Relaxed crystal structures

Ba2FeOsO6 (Fm-3m), relaxed in r2SCAN+U:
{"group": "Fm-3m", "cell": {"a": 8.046}, "sites": [["Ba", "8c", 0.25, 0.25, 0.25], ["Fe", "4a", 0, 0, 0], ["Os", "4b", 0.5, 0.5, 0.5], ["O", "24e", 0.255, 0, 0]]}

Ba3FeOsO7 (I4mm), relaxed in r2SCAN+U:
{"group": "I4mm", "cell": {"a": 3.957, "c": 22.469}, "sites": [["Ba", "2a", 0, 0, 0], ["Ba", "2a", 0, 0, 0.1707], ["Ba", "2a", 0, 0, 0.3709], ["Fe", "2a", 0, 0, 0.5748], ["Os", "2a", 0, 0, 0.7788], ["O", "2a", 0, 0, 0.487], ["O", "2a", 0, 0, 0.6943], ["O", "2a", 0, 0, 0.8692], ["O", "4b", 0, 0.5, 0.0862], ["O", "4b", 0, 0.5, 0.2811]]}

Sr3FeOsO7 (I4mm), relaxed in r2SCAN+U:
{"group": "I4mm", "cell": {"a": 3.873, "c": 21.279}, "sites": [["Sr", "2a", 0, 0, 0], ["Sr", "2a", 0, 0, 0.1669], ["Sr", "2a", 0, 0, 0.3725], ["Fe", "2a", 0, 0, 0.5758], ["Os", "2a", 0, 0, 0.7816], ["O", "2a", 0, 0, 0.4834], ["O", "2a", 0, 0, 0.6921], ["O", "2a", 0, 0, 0.8774], ["O", "4b", 0, 0.5, 0.0872], ["O", "4b", 0, 0.5, 0.2845]]}

Ba2FeOsO6 (C2/m), relaxed in r2SCAN+U:
{"group": "C2/m", "cell": {"a": 10.073, "b": 5.811, "c": 5.097, "beta": 96.77}, "sites": [["Ba", "4i", 0.332, 0, 0.2586], ["Fe", "2a", 0, 0, 0], ["Os", "2c", 0, 0, 0.5], ["O", "4i", 0.1533, 0, 0.7793], ["O", "8j", 0.0779, 0.2298, 0.2809]]}
